Relaxed structures from a DFT study of these cases:
- bis(tert-butylimido)bis(dimethylamido)molybdenum adsorbed on a full inhibitor layer of acetylacetone (enol) (bound by Hacac + OH* → C5H7O2* + H2O; 3.6 per nm²) on amorphous Al2O3 with 7.2 OH per nm²
- the reaction O-H* + Mo(NtBu)2(NMe2)2 → O-Mo(NtBu)2(NMe2)* + HNMe2 (Mo(NtBu)2(NMe2)2 = bis(tert-butylimido)bis(dimethylamido)molybdenum) at a full inhibitor layer of acetylacetone (enol) (bound by Hacac + OH* → C5H7O2* + H2O; 3.6 per nm²) on amorphous Al2O3 with 7.2 OH per nm²
- the reaction [C5H7O2]* + Mo(NtBu)2(NMe2)2 → NMe2* + [C5H7O2]Mo(NtBu)2(NMe2) (Mo(NtBu)2(NMe2)2 = bis(tert-butylimido)bis(dimethylamido)molybdenum) at a full inhibitor layer of acetylacetone (enol) (bound by Hacac + OH* → C5H7O2* + H2O; 3.6 per nm²) on amorphous Al2O3 with 7.2 OH per nm²
- bis(tert-butylimido)bis(dimethylamido)molybdenum adsorbed on a full inhibitor layer of acetylacetone (enol) (bound by Hacac + OH* → C5H7O2* + H2O; 3.6 per nm²), less one molecule per cell, on amorphous Al2O3 with 7.2 OH per nm²
- the reaction O-H* + Mo(NtBu)2(NMe2)2 → O-Mo(NtBu)2(NMe2)* + HNMe2 (Mo(NtBu)2(NMe2)2 = bis(tert-butylimido)bis(dimethylamido)molybdenum) at a full inhibitor layer of acetylacetone (enol) (bound by Hacac + OH* → C5H7O2* + H2O; 3.6 per nm²), less one molecule per cell, on amorphous Al2O3 with 7.2 OH per nm²
- the reaction [C5H7O2]* + Mo(NtBu)2(NMe2)2 → NMe2* + [C5H7O2]Mo(NtBu)2(NMe2)* (Mo(NtBu)2(NMe2)2 = bis(tert-butylimido)bis(dimethylamido)molybdenum) at a full inhibitor layer of acetylacetone (enol) (bound by Hacac + OH* → C5H7O2* + H2O; 3.6 per nm²), less one molecule per cell, on amorphous Al2O3 with 7.2 OH per nm²

They can include metastable forms and reference structures, such as a clean host or a free molecule. Learned potentials proposed many of the starting structures, and made any amorphous part.

A slab (Al36C25H55MoN3O64), relaxed in r2SCAN+rVV10 with the first 52 atoms held:
184
Lattice="10.3634 0 0 -0.0736 10.699 0 0 0 32.5" pbc="T T F"
H 0.559 4.656 6
H 9.607 0.713 6.199
H 5.632 10.403 6.731
O 0.467 5.129 6.829
O 9.748 10.666 6.761
H 9.216 6.821 7.071
O 5.081 10.394 7.52
H 5.85 3.325 7.611
H 1.074 0.032 7.696
O 8.667 6.339 7.703
O 9.895 2.857 7.856
O 7.309 9.059 7.923
O 7.394 1.112 8.008
O 5.21 2.731 8.013
O 2.407 3.369 8.13
Al 9.449 4.684 8.081
Al 1.776 5.05 8.104
O 2.843 6.349 8.106
Al 8.641 10.293 8.097
O 1.708 0.529 8.281
Al 1.059 2.227 8.485
Al 5.694 1.061 8.626
O 7.882 4.029 8.639
O 9.609 8.793 8.656
Al 8.473 2.212 8.85
Al 5.698 9.097 8.78
Al 8.071 7.672 8.858
O 3.776 9.044 9.201
Al 3.864 3.176 9.336
O 0.419 4.942 9.326
O 9.387 0.712 9.424
Al 3.141 7.388 9.432
O 4.031 1.361 9.509
O 6.329 7.542 9.528
Al 2.936 10.63 9.5
O 5.972 10.427 9.972
Al 6.879 4.149 10.114
O 0.801 2.328 10.245
O 5.134 4.168 10.174
Al 10.305 8.272 10.16
O 1.593 7.613 10.329
O 9.011 7.104 10.36
O 7.605 2.534 10.503
O 2.728 4.054 10.619
Al 0.226 0.58 10.739
O 4.096 6.629 10.674
Al 0.954 4.024 10.781
O 1.936 10.629 10.955
O 7.274 5.504 11.122
Al 5.875 6.843 11.183
O 9.971 9.604 11.252
Al 4.009 4.947 11.604
Al 5.919 10.1 11.646
Al 8.876 5.956 11.729
O 10.037 4.6 11.914
Al 8.037 1.81 12.078
Al 1.997 7.279 12.094
O 9.736 1.257 12.213
O 6.432 8.439 12.227
O 4.404 10.468 12.518
O 6.898 0.555 12.574
O 2.492 5.657 12.556
O 5.227 5.974 12.607
O 0.259 7.436 12.643
O 4.541 3.508 12.701
Al 2.556 10.348 12.686
Al 10.038 9.124 12.879
O 2.739 8.536 13.1
O 7.695 3.126 13.167
O 2.367 1.314 13.398
O 8.642 5.939 13.592
O 0.808 10.198 13.618
Al 0.372 1.225 13.737
Al 6.045 3.28 13.712
Al 3.533 2.545 13.794
Al 9.661 4.356 13.784
O 0.437 2.992 13.927
Al 7.108 8.467 13.934
Al 5.345 0.184 14.04
O 8.865 8.585 14.054
Al 2.327 5.319 14.285
Al 5.195 6.1 14.31
H 1.272 3.254 14.423
Al 10.034 7.022 14.43
O 5.099 1.862 14.463
O 0.621 5.521 14.539
O 2.741 3.729 14.775
O 6.064 4.643 14.803
O 6.532 7.11 14.849
O 6.65 9.997 14.792
O 3.55 6.528 14.875
H 0.848 9.042 14.936
O 9.359 1.065 14.962
O 4.004 9.824 15.023
Al 2.948 8.242 15.054
O 1.07 8.112 15.163
Al 7.592 5.531 15.325
O 8.792 4.108 15.387
Al 8 0.184 15.634
O 9.059 6.67 16.044
H 4.197 9.851 15.975
Al 9.178 2.579 16.174
O 7.548 1.729 16.435
O 0.663 2.19 16.389
H 2.734 0.714 16.501
H 3.413 2.322 16.718
H 0.472 10.301 16.65
O 3.205 8.317 16.892
O 6.844 5.487 17.03
H 1.207 7.025 16.981
H 0.862 5.31 17.124
H 4.344 5.49 17.144
O 8.285 9.922 17.058
C 2.792 1.556 17.193
H 7.156 1.616 17.343
H 2.861 4.546 17.316
C 9.504 6.441 17.263
C 1.428 2.114 17.411
C 0.59 6.302 17.506
H 0.228 8.771 17.451
C 0.204 9.846 17.607
C 3.714 4.967 17.864
C 9.184 10.285 17.939
O 9.211 3.178 17.968
H 3.268 1.247 18.124
C 7.374 5.651 18.162
H 4.303 4.125 18.252
C 8.662 6.177 18.317
H 0.951 10.111 18.346
H 0.806 6.334 18.57
C 1.013 2.538 18.665
Mo 3.471 7.799 18.691
O 6.804 1.206 18.87
C 10.112 3.091 18.867
N 3.277 5.852 18.924
C 9 0.284 19.09
H 6.451 4.05 19.171
C 6.627 5.118 19.335
H 9.108 6.132 19.296
N 5.094 8.155 19.319
H 5.659 5.619 19.398
H 1.691 2.445 19.5
C 7.79 0.902 19.559
H 9.83 0.353 19.775
H 1.997 4.465 19.821
H 10.077 8.54 19.793
H 7.514 9.092 19.762
N 2.355 8.345 19.936
H 1.427 0.094 20.066
C 2.797 5.16 20.089
C 9.796 3.645 20.223
H 10.181 4.666 20.287
H 7.171 5.262 20.266
H 8.724 3.67 20.394
H 7.551 7.442 20.358
H 5.401 10.569 20.396
H 3.594 4.565 20.567
C 5.649 8.428 20.64
C 7.169 8.44 20.56
H 2.418 5.867 20.823
H 0.131 7.175 20.837
C 0.103 8.266 20.77
C 7.758 1.201 21.042
H 10.296 3.073 21.005
C 1.509 8.823 21.01
H 4.037 9.74 21.132
C 5.12 9.787 21.1
C 1.492 10.361 21.054
H 7.01 1.961 21.262
H 8.734 1.503 21.417
H 5.674 6.391 21.424
H 2.499 0.054 21.457
H 9.778 8.634 21.533
H 7.594 8.773 21.511
H 7.484 0.287 21.571
H 0.753 0 21.703
H 4.153 7.242 21.679
C 5.233 7.357 21.662
H 5.486 10.039 22.1
H 1.998 7.241 22.436
C 1.962 8.33 22.395
H 5.57 7.645 22.662
H 2.939 8.723 22.668
H 1.239 8.669 23.142

A slab (Al36C27H62MoN4O64), relaxed in r2SCAN+rVV10 with the first 52 atoms held:
194
Lattice="10.3634 0 0 -0.0736 10.699 0 0 0 32.5" pbc="T T F"
H 0.559 4.656 6
H 9.607 0.713 6.199
H 5.632 10.403 6.731
O 0.467 5.129 6.829
O 9.748 10.666 6.761
H 9.216 6.821 7.071
O 5.081 10.394 7.52
H 5.85 3.325 7.611
H 1.074 0.032 7.696
O 8.667 6.339 7.703
O 9.895 2.857 7.856
O 7.309 9.059 7.923
O 7.394 1.112 8.008
O 5.21 2.731 8.013
O 2.407 3.369 8.13
Al 9.449 4.684 8.081
Al 1.776 5.05 8.104
O 2.843 6.349 8.106
Al 8.641 10.293 8.097
O 1.708 0.529 8.281
Al 1.059 2.227 8.485
Al 5.694 1.061 8.626
O 7.882 4.029 8.639
O 9.609 8.793 8.656
Al 8.473 2.212 8.85
Al 5.698 9.097 8.78
Al 8.071 7.672 8.858
O 3.776 9.044 9.201
Al 3.864 3.176 9.336
O 0.419 4.942 9.326
O 9.387 0.712 9.424
Al 3.141 7.388 9.432
O 4.031 1.361 9.509
O 6.329 7.542 9.528
Al 2.936 10.63 9.5
O 5.972 10.427 9.972
Al 6.879 4.149 10.114
O 0.801 2.328 10.245
O 5.134 4.168 10.174
Al 10.305 8.272 10.16
O 1.593 7.613 10.329
O 9.011 7.104 10.36
O 7.605 2.534 10.503
O 2.728 4.054 10.619
Al 0.226 0.58 10.739
O 4.096 6.629 10.674
Al 0.954 4.024 10.781
O 1.936 10.629 10.955
O 7.274 5.504 11.122
Al 5.875 6.843 11.183
O 9.971 9.604 11.252
Al 4.009 4.947 11.604
Al 5.918 10.155 11.645
Al 8.906 5.927 11.742
O 10.029 4.53 11.966
Al 8.066 1.851 12.093
Al 1.997 7.247 12.068
O 9.758 1.31 12.204
O 6.398 8.469 12.174
O 4.403 10.521 12.502
O 6.887 0.635 12.563
O 2.462 5.624 12.563
O 5.218 5.975 12.609
O 0.245 7.369 12.61
O 4.573 3.532 12.721
Al 2.567 10.373 12.663
Al 10.079 9.1 12.886
O 2.781 8.497 13.041
O 2.328 1.386 13.349
O 7.781 3.159 13.28
O 0.925 10.164 13.487
O 8.583 5.882 13.635
Al 0.362 1.147 13.732
Al 3.519 2.571 13.776
Al 6.058 3.309 13.768
Al 7.079 8.486 13.845
Al 9.45 4.216 13.928
O 8.833 8.501 13.959
Al 5.311 0.204 14.057
O 0.239 2.861 14.309
Al 2.229 5.294 14.288
Al 5.096 6.115 14.304
Al 9.974 6.971 14.379
O 5.083 1.896 14.48
H 1.133 3.21 14.581
O 0.524 5.459 14.612
O 6.638 9.98 14.727
O 2.694 3.717 14.778
O 6.438 7.166 14.775
O 9.506 0.52 14.86
O 6 4.685 14.876
O 3.452 6.518 14.876
Al 2.882 8.296 14.915
O 3.887 9.931 14.933
O 0.977 8.082 15.083
H 0.66 8.989 15.209
Al 7.471 5.712 15.362
Al 8.04 0.127 15.564
O 8.564 4.274 15.643
H 4.049 10.059 15.887
O 7.389 1.722 16.107
O 8.96 6.836 16.055
H 0.529 0.516 16.306
H 2.264 1.039 16.453
H 6.541 1.497 16.552
O 3.102 8.437 16.714
C 1.287 0.993 16.936
Al 8.339 3.061 16.861
O 6.585 6.005 17.048
O 5.397 0.246 17.07
H 2.73 3.201 17.082
H 0.976 6.546 17.129
H 3.029 7.568 17.111
O 8.226 10.06 17.165
H 5.537 3.342 17.343
C 9.286 6.944 17.315
C 0.816 2.337 17.361
H 0.643 8.232 17.357
O 9.937 2.531 17.529
C 1.802 3.323 17.625
C 0.33 7.238 17.673
H 1.409 0.38 17.839
H 3.612 5.202 17.818
C 7.008 6.52 18.113
C 8.361 6.825 18.33
C 5.416 10.59 18.262
C 5.94 3.271 18.358
N 7.378 3.332 18.375
C 7.911 10.189 18.408
C 1.758 4.354 18.522
H 3.561 9.636 18.506
C 2.938 5.258 18.673
H 0.471 7.13 18.747
H 5.138 7.3 18.694
H 5.561 2.34 18.818
H 2.598 6.285 18.824
H 5.495 4.097 18.932
C 6.647 10.365 18.944
H 3.624 0.639 18.956
H 9.777 9.349 19.039
C 4.132 10.416 19.027
C 6.002 6.836 19.177
H 9.678 0.385 19.295
H 8.684 7.07 19.333
O 0.753 4.554 19.352
C 9.078 10.124 19.351
H 3.495 4.979 19.575
C 7.871 3.317 19.717
H 8.961 3.318 19.733
H 5.666 5.918 19.663
H 6.406 7.513 19.928
H 6.586 10.305 20.025
H 4.283 10.156 20.074
H 7.518 2.426 20.276
H 7.533 4.201 20.296
H 1.559 9.211 20.347
H 3.595 7.752 20.441
H 8.771 9.96 20.384
H 3.851 2.636 20.541
H 2.629 1.567 21.241
Mo 0.869 5.088 21.255
C 1.503 9.186 21.436
C 3.501 2.181 21.469
N 1.273 6.781 21.455
C 3.524 7.709 21.528
H 0.46 9.304 21.734
H 4.723 4.586 21.833
H 2.078 10.028 21.83
H 4.297 1.536 21.851
H 3.924 6.755 21.869
H 4.138 8.515 21.939
N 2.058 4.025 21.954
C 2.071 7.871 21.975
N 9.552 4.831 22.197
H 7.628 5.664 22.204
H 8.956 6.841 22.162
H 9.838 2.761 22.42
C 3.143 3.257 22.5
H 8.155 3.293 22.468
C 8.636 5.889 22.58
C 9.176 3.551 22.769
C 4.361 4.146 22.766
H 5.171 3.552 23.196
H 4.11 4.95 23.461
C 1.978 7.84 23.504
H 1.806 1.963 23.613
H 8.575 5.978 23.673
C 2.664 2.609 23.804
H 0.939 7.934 23.825
H 9.215 3.586 23.867
H 2.374 6.897 23.886
H 2.552 8.665 23.935
H 3.464 2.007 24.241
H 2.368 3.375 24.524

A slab (Al36C27H62MoN4O64), relaxed in r2SCAN+rVV10 with the first 52 atoms held:
194
Lattice="10.3634 0 0 -0.0736 10.699 0 0 0 32.5" pbc="T T F"
H 0.559 4.656 6
H 9.607 0.713 6.199
H 5.632 10.403 6.731
O 0.467 5.129 6.829
O 9.748 10.666 6.761
H 9.216 6.821 7.071
O 5.081 10.394 7.52
H 5.85 3.325 7.611
H 1.074 0.032 7.696
O 8.667 6.339 7.703
O 9.895 2.857 7.856
O 7.309 9.059 7.923
O 7.394 1.112 8.008
O 5.21 2.731 8.013
O 2.407 3.369 8.13
Al 9.449 4.684 8.081
Al 1.776 5.05 8.104
O 2.843 6.349 8.106
Al 8.641 10.293 8.097
O 1.708 0.529 8.281
Al 1.059 2.227 8.485
Al 5.694 1.061 8.626
O 7.882 4.029 8.639
O 9.609 8.793 8.656
Al 8.473 2.212 8.85
Al 5.698 9.097 8.78
Al 8.071 7.672 8.858
O 3.776 9.044 9.201
Al 3.864 3.176 9.336
O 0.419 4.942 9.326
O 9.387 0.712 9.424
Al 3.141 7.388 9.432
O 4.031 1.361 9.509
O 6.329 7.542 9.528
Al 2.936 10.63 9.5
O 5.972 10.427 9.972
Al 6.879 4.149 10.114
O 0.801 2.328 10.245
O 5.134 4.168 10.174
Al 10.305 8.272 10.16
O 1.593 7.613 10.329
O 9.011 7.104 10.36
O 7.605 2.534 10.503
O 2.728 4.054 10.619
Al 0.226 0.58 10.739
O 4.096 6.629 10.674
Al 0.954 4.024 10.781
O 1.936 10.629 10.955
O 7.274 5.504 11.122
Al 5.875 6.843 11.183
O 9.971 9.604 11.252
Al 4.009 4.947 11.604
Al 5.92 10.157 11.648
Al 8.905 5.927 11.741
O 10.03 4.53 11.966
Al 8.068 1.85 12.091
Al 1.994 7.248 12.069
O 9.762 1.315 12.198
O 6.396 8.465 12.171
O 4.401 10.515 12.508
O 6.897 0.632 12.557
O 2.462 5.626 12.562
O 5.218 5.974 12.61
O 0.242 7.371 12.613
O 4.577 3.531 12.719
Al 2.562 10.37 12.664
Al 10.072 9.103 12.888
O 2.776 8.495 13.048
O 2.329 1.384 13.349
O 7.783 3.158 13.278
O 0.921 10.165 13.489
O 8.582 5.878 13.636
Al 0.356 1.147 13.729
Al 3.52 2.572 13.771
Al 6.06 3.303 13.769
Al 7.072 8.481 13.843
Al 9.452 4.212 13.924
O 8.825 8.501 13.961
Al 5.286 0.196 14.071
O 0.244 2.861 14.306
Al 2.23 5.294 14.286
Al 5.098 6.11 14.304
Al 9.972 6.97 14.383
O 5.078 1.893 14.479
H 1.137 3.21 14.578
O 0.526 5.458 14.607
O 6.614 9.971 14.723
O 9.482 0.53 14.833
O 2.699 3.718 14.774
O 6.439 7.16 14.775
O 6.003 4.681 14.877
O 3.454 6.516 14.879
Al 2.87 8.29 14.924
O 3.862 9.939 14.948
O 0.969 8.086 15.092
H 0.647 8.991 15.22
Al 7.48 5.707 15.356
Al 8.026 0.121 15.54
O 8.568 4.259 15.642
H 4.022 10.041 15.906
O 7.374 1.707 16.104
O 8.971 6.821 16.051
H 2.148 0.93 16.238
H 0.466 0.307 16.42
H 6.535 1.482 16.568
O 3.096 8.427 16.727
Al 8.356 3.029 16.846
C 1.279 0.855 16.897
H 2.735 3.06 17.028
O 6.602 6.008 17.049
O 5.39 0.256 17.12
H 1.001 6.348 17.072
H 3.221 7.554 17.102
O 8.224 10.019 17.12
C 0.817 2.204 17.323
H 5.596 3.451 17.348
C 9.336 6.837 17.308
H 0.764 8.04 17.355
O 9.943 2.422 17.481
C 1.817 3.174 17.591
C 0.399 7.056 17.646
H 1.628 0.313 17.784
H 3.617 5.051 17.775
C 7.069 6.422 18.137
C 8.437 6.675 18.337
C 5.45 10.576 18.3
C 5.99 3.33 18.362
N 7.43 3.312 18.378
C 7.946 10.136 18.372
C 1.794 4.18 18.514
H 3.599 9.623 18.567
C 2.969 5.093 18.651
H 0.547 6.903 18.714
H 5.557 2.408 18.79
H 2.62 6.115 18.813
H 5.099 6.511 18.942
H 9.818 9.26 18.918
C 6.7 10.334 18.942
H 5.594 4.163 18.958
H 3.689 0.604 19.108
C 4.193 10.373 19.105
H 9.738 0.281 19.267
C 6.12 6.695 19.264
H 8.794 6.825 19.348
C 9.132 10.022 19.284
O 0.815 4.346 19.381
H 3.552 4.808 19.533
H 6.224 7.74 19.569
H 9.014 3.136 19.725
C 7.925 3.192 19.715
H 1.819 8.698 20.046
H 6.669 10.263 20.023
H 6.357 6.066 20.127
H 4.382 10.053 20.129
H 7.53 2.289 20.223
H 7.635 4.055 20.348
H 8.843 9.808 20.312
H 3.807 7.291 20.787
H 4.554 3.058 20.874
C 1.589 8.878 21.098
H 0.516 9.036 21.196
Mo 0.969 4.821 21.295
H 2.107 9.786 21.412
N 1.317 6.52 21.513
H 2.994 1.283 21.695
H 4.772 4.558 21.79
C 3.537 7.474 21.828
C 4.606 3.483 21.877
N 2.196 3.788 21.98
C 2.03 7.694 21.961
H 4.08 8.358 22.172
N 9.682 4.489 22.266
H 8.992 6.469 22.269
H 10.071 2.431 22.448
H 5.465 3.039 22.386
H 7.724 5.231 22.358
H 3.85 6.616 22.426
H 8.36 2.874 22.461
C 3.083 1.678 22.708
C 3.319 3.194 22.656
C 8.735 5.5 22.692
C 9.358 3.177 22.797
H 3.919 1.179 23.204
H 2.165 1.451 23.254
C 1.659 7.944 23.426
H 0.581 8.081 23.528
H 8.715 5.581 23.788
H 2.16 8.845 23.79
H 9.364 3.187 23.896
H 3.579 4.846 24.035
H 1.96 7.097 24.045
C 3.407 3.769 24.073
H 4.231 3.304 24.618
H 2.479 3.586 24.616
